Relaxed point defects in SiNa5NO3 (P21/m)

Each is one defect in a periodic cell, named by the atoms that it adds and removes. Nearby atoms may have rearranged, and its site needn't be the most stable one. Unless it was free, the lattice is the bulk crystal's, which may come from another functional.

One interstitial H atom (HN8Na40O24Si8, charge +1), loosely relaxed in r2SCAN:
81
Lattice="-4.7041 7.1944 5.9125 4.7041 7.1944 -5.9125 -10.9216 0 -1.2522" pbc="T T T"
O -3.463 7.607 -5.196
Si -4.467 8.97 -5.164
Na -7.012 7.644 -4.567
O 1.858 7.605 -4.571
Si 0.938 8.972 -4.467
O -6.415 5.413 -4.195
Na -1.659 7.539 -3.771
O -5.179 8.967 -3.632
O -0.996 5.366 -3.529
Na -4.644 4.043 -3.263
Na -4.637 6.726 -3.24
Na -4.641 11.206 -3.244
O 0.111 8.97 -3.03
O -8.157 4.054 -2.671
Si -7.162 5.42 -2.675
O -8.126 6.807 -2.657
O -8.122 11.126 -2.658
Na -9.179 1.771 -2.567
Na 0.79 4.009 -2.623
Na 0.821 6.672 -2.593
Na 0.818 11.265 -2.594
Na -9.183 8.967 -2.525
Na -3.664 1.772 -1.97
O -2.669 3.953 -1.972
Si -1.706 5.343 -1.984
O -2.704 6.708 -1.955
O -2.703 11.23 -1.953
Na -3.736 8.968 -1.85
N -5.996 5.389 -1.43
N -5.998 12.552 -1.43
Na -6.765 3.172 -1.114
Na -6.75 7.649 -0.951
Na -6.743 10.289 -0.957
Na -9.674 4.059 -0.899
Na -9.701 6.714 -0.902
Na -9.69 11.23 -0.905
Na -9.676 13.878 -0.904
N -0.516 5.363 -0.77
N -0.523 12.58 -0.768
N -10.366 1.774 -0.466
N -10.453 8.972 -0.452
Na -1.214 0.458 -0.353
Na -1.215 3.098 -0.346
Na -4.231 4.104 -0.302
Na -4.265 6.725 -0.256
Na -1.287 7.631 -0.306
Na -1.287 10.319 -0.306
Na -4.265 11.22 -0.253
Na -4.231 13.831 -0.306
N -4.932 1.773 0.113
N -5.002 8.971 0.186
H -5.896 1.765 0.47
Na -7.239 5.39 0.648
Na -7.241 12.555 0.646
O -8.173 3.145 0.722
O -8.301 7.593 0.772
Si -9.281 8.969 0.785
O -8.301 10.345 0.772
Na -11.724 3.102 1.347
O -2.847 3.146 1.346
Na -1.787 5.383 1.289
Na -1.788 12.561 1.297
Na -11.778 7.604 1.369
O -2.841 7.593 1.395
Si -3.82 8.969 1.413
Na -11.774 10.329 1.362
O -2.843 10.349 1.394
O -11.124 5.328 1.714
Na -6.319 7.628 2.005
Na -6.319 10.312 2.003
Na -6.363 3.204 2.141
O -10.014 8.966 2.328
O -5.702 5.379 2.382
Na -9.35 6.689 2.645
O -4.545 8.969 2.949
Si -11.867 5.324 3.237
O -12.866 6.687 3.242
Na -3.916 6.728 3.29
Si -6.413 5.404 3.927
O -7.378 6.792 3.937
Na -11.468 7.578 4.788

One interstitial H atom (HN8Na40O24Si8, charge -1), loosely relaxed in r2SCAN:
81
Lattice="-4.7041 7.1944 5.9125 4.7041 7.1944 -5.9125 -10.9216 0 -1.2522" pbc="T T T"
Si -4.523 8.846 -5.156
O -3.682 7.38 -5.14
O 1.884 7.535 -4.537
Na -7.08 7.641 -4.533
Si 0.936 8.928 -4.524
O -6.503 5.413 -4.188
Na -1.633 7.603 -3.94
O -0.977 5.362 -3.561
O -5.254 8.954 -3.626
Na -4.655 4.125 -3.204
Na -4.67 6.707 -3.213
O 0.201 8.939 -2.992
O -8.138 4.019 -2.609
Na 0.797 4.026 -2.591
Si -7.171 5.402 -2.637
Na 0.819 6.704 -2.578
O -8.126 6.793 -2.578
Na 0.843 11.193 -2.626
Na -9.184 1.785 -2.485
Na -9.179 8.966 -2.482
O -8.193 11.177 -2.546
O -2.667 11.168 -2.052
Na -3.693 1.746 -1.981
O -2.654 3.98 -1.993
Si -1.687 5.368 -2.025
O -2.662 6.753 -2.005
Na -3.712 9.016 -1.951
N -5.935 5.378 -1.457
N -6.006 12.573 -1.43
Na -6.626 3.046 -1.101
Na -6.78 0.435 -0.904
Na -6.693 7.641 -0.94
Na -6.785 10.315 -0.919
Na -9.773 11.308 -0.916
Na -9.778 13.837 -0.881
Na -9.587 4.063 -0.783
N -0.511 5.381 -0.8
Na -9.591 6.738 -0.753
N -0.568 12.562 -0.787
Na -1.291 0.441 -0.36
N -10.432 1.731 -0.45
N -10.443 9.034 -0.43
Na -4.248 13.888 -0.36
Na -1.195 3.113 -0.324
Na -4.182 4.009 -0.284
Na -4.19 6.723 -0.298
Na -1.201 7.637 -0.336
Na -1.298 10.304 -0.335
Na -4.264 11.243 -0.338
N -4.917 1.749 0.138
N -4.942 8.982 0.145
Na -7.055 5.21 0.611
O -8.066 2.828 0.685
Na -7.278 12.582 0.658
H -9.007 5.408 0.757
O -8.098 8.011 0.803
Si -9.269 9.171 0.8
O -8.424 10.633 0.773
Na -1.783 5.386 1.234
Na -1.846 12.581 1.281
Na -11.753 3.138 1.412
O -2.785 3.109 1.382
O -2.801 7.628 1.373
Na -11.784 7.654 1.416
Si -3.79 9 1.392
Na -11.794 10.368 1.38
O -2.837 10.393 1.385
O -11.376 5.397 1.748
Na -6.243 3.073 1.996
Na -6.247 7.588 1.99
Na -6.376 10.293 1.961
O -10.026 9.086 2.326
O -5.603 5.345 2.364
Na -9.309 6.712 2.446
Na -9.312 4.082 2.46
O -4.515 8.976 2.927
Si -11.939 5.386 3.304
Na -3.864 6.723 3.296
O -12.91 6.779 3.386
Si -6.403 5.357 3.864
O -7.373 6.736 3.855
